Relaxed crystal structures

LaInSe2 (R-3m), relaxed in r2SCAN+rVV10:
{"group": "R-3m", "cell": {"a": 4.356, "c": 22.822}, "sites": [["La", "3a", 0, 0, 0], ["In", "3b", 0, 0, 0.5], ["Se", "6c", 0, 0, 0.2606]]}

KSc3In2Se6 (C2/m), relaxed in r2SCAN+rVV10:
{"group": "C2/m", "cell": {"a": 6.791, "b": 11.759, "c": 7.904, "beta": 106.62}, "sites": [["K", "2a", 0, 0, 0], ["In", "4g", 0, 0.3336, 0], ["Sc", "2d", 0, 0.5, 0.5], ["Sc", "4h", 0, 0.1671, 0.5], ["Se", "4i", 0.7647, 0, 0.3003], ["Se", "8j", 0.7678, 0.3323, 0.3005]]}

KSc3In2Se2S4 (C2/m), relaxed in r2SCAN+rVV10:
{"group": "C2/m", "cell": {"a": 6.592, "b": 11.442, "c": 7.782, "beta": 107.23}, "sites": [["K", "2a", 0, 0, 0], ["In", "4g", 0, 0.3239, 0], ["Sc", "2d", 0, 0.5, 0.5], ["Sc", "4h", 0, 0.174, 0.5], ["Se", "4i", 0.7579, 0, 0.2885], ["S", "8j", 0.7673, 0.3348, 0.3124]]}

Tl3LuIn2Se6 (C2/m), relaxed in r2SCAN:
{"group": "C2/m", "cell": {"a": 7.042, "b": 12.18, "c": 8.089, "beta": 106.9}, "sites": [["Lu", "2a", 0, 0, 0], ["In", "4g", 0, 0.3333, 0], ["Tl", "2d", 0, 0.5, 0.5], ["Tl", "4h", 0, 0.1644, 0.5], ["Se", "4i", 0.7276, 0, 0.1972], ["Se", "8j", 0.7352, 0.3308, 0.1997]]}

LuInSe2 (P63/mmc), relaxed in r2SCAN+rVV10:
{"group": "P6_3/mmc", "cell": {"a": 4.001, "c": 15.472}, "sites": [["Lu", "2a", 0, 0, 0], ["In", "2d", "1/3", "2/3", 0.75], ["Se", "4f", "1/3", "2/3", 0.1025]]}

KSc3In2Se6 (Cmcm), relaxed in r2SCAN+rVV10:
{"group": "Cmcm", "cell": {"a": 11.734, "b": 6.776, "c": 15.204}, "sites": [["Sc", "4a", 0, 0, 0], ["Sc", "8e", 0.3329, 0, 0], ["K", "4c", 0, 0.6667, 0.25], ["In", "8g", 0.3335, 0.667, 0.25], ["Se", "8f", 0, 0.3312, 0.0998], ["Se", "16h", 0.3323, 0.3343, 0.0996]]}

NaLuSc2In2Se6 (Cmcm), relaxed in r2SCAN+rVV10:
{"group": "Cmcm", "cell": {"a": 11.786, "b": 6.831, "c": 14.921}, "sites": [["Lu", "4a", 0, 0, 0], ["Sc", "8e", 0.3319, 0, 0], ["Na", "4c", 0, 0.6676, 0.25], ["In", "8g", 0.3371, 0.6655, 0.25], ["Se", "8f", 0, 0.3443, 0.1036], ["Se", "16h", 0.331, 0.3271, 0.1034]]}

CsLu9In8Se18 (C2/m), relaxed in r2SCAN:
{"group": "C2/m", "cell": {"a": 21.119, "b": 12.192, "c": 8.165, "beta": 106.7}, "sites": [["Cs", "2a", 0, 0, 0], ["In", "4g", 0, 0.3379, 0], ["In", "4i", 0.3331, 0, -0.0101], ["In", "8j", 0.1681, 0.1692, 0.0009], ["Lu", "2d", 0, 0.5, 0.5], ["Lu", "4h", 0, 0.1679, 0.5], ["Lu", "4i", 0.1673, 0, 0.4988], ["Lu", "8j", 0.1673, 0.3343, 0.5056], ["Se", "4i", 0.9204, 0, 0.3065], ["Se", "4i", 0.2543, 0, 0.2923], ["Se", "4i", 0.5895, 0, 0.3017], ["Se", "8j", 0.9224, 0.334, 0.2961], ["Se", "8j", 0.2543, 0.3341, 0.2976], ["Se", "8j", 0.5912, 0.3282, 0.3058]]}

NaSc3In2Se6 (Cmcm), relaxed in r2SCAN:
{"group": "Cmcm", "cell": {"a": 11.758, "b": 6.791, "c": 14.953}, "sites": [["Sc", "4a", 0, 0, 0], ["Sc", "8e", 0.3321, 0, 0], ["Na", "4c", 0, 0.6657, 0.25], ["In", "8g", 0.3338, 0.6677, 0.25], ["Se", "8f", 0, 0.3366, 0.1023], ["Se", "16h", 0.335, 0.3316, 0.1016]]}

KSc3In2Se6 (Cmcm), relaxed in r2SCAN:
{"group": "Cmcm", "cell": {"a": 11.812, "b": 6.821, "c": 15.291}, "sites": [["Sc", "4a", 0, 0, 0], ["Sc", "8e", 0.3328, 0, 0], ["K", "4c", 0, 0.6665, 0.25], ["In", "8g", 0.3336, 0.6671, 0.25], ["Se", "8f", 0, 0.3313, 0.0988], ["Se", "16h", 0.3323, 0.3343, 0.0988]]}

K2NaSc9In6Se18 (Cmcm), relaxed in r2SCAN:
{"group": "Cmcm", "cell": {"a": 11.793, "b": 20.432, "c": 15.178}, "sites": [["Sc", "4a", 0, 0, 0], ["Sc", "8f", 0, 0.3339, 0.0001], ["Sc", "8e", 0.3336, 0, 0], ["Sc", "16h", 0.3322, 0.3335, -0.0019], ["K", "4c", 0, 0.2232, 0.25], ["Na", "4c", 0, 0.5552, 0.25], ["K", "4c", 0, 0.8887, 0.25], ["In", "8g", 0.3358, 0.2227, 0.25], ["In", "8g", 0.3321, 0.5548, 0.25], ["In", "8g", 0.333, 0.8899, 0.25], ["Se", "8f", 0, 0.1102, 0.1005], ["Se", "8f", 0, 0.4454, 0.1022], ["Se", "8f", 0, 0.7773, 0.0973], ["Se", "16h", 0.3356, 0.1103, 0.1024], ["Se", "16h", 0.3319, 0.4442, 0.0979], ["Se", "16h", 0.332, 0.7789, 0.0987]]}

K2NaSc9In6Se18 (Cmcm), relaxed in r2SCAN+rVV10:
{"group": "Cmcm", "cell": {"a": 11.716, "b": 20.299, "c": 15.093}, "sites": [["Sc", "4a", 0, 0, 0], ["Sc", "8f", 0, 0.334, 0.0002], ["Sc", "8e", 0.3337, 0, 0], ["Sc", "16h", 0.3322, 0.3335, -0.002], ["K", "4c", 0, 0.2232, 0.25], ["Na", "4c", 0, 0.5552, 0.25], ["K", "4c", 0, 0.8887, 0.25], ["In", "8g", 0.3357, 0.2228, 0.25], ["In", "8g", 0.3323, 0.5546, 0.25], ["In", "8g", 0.3328, 0.8897, 0.25], ["Se", "8f", 0, 0.1101, 0.1015], ["Se", "8f", 0, 0.4455, 0.1032], ["Se", "8f", 0, 0.7773, 0.098], ["Se", "16h", 0.3357, 0.1103, 0.1034], ["Se", "16h", 0.3319, 0.4442, 0.0987], ["Se", "16h", 0.3319, 0.7789, 0.0995]]}
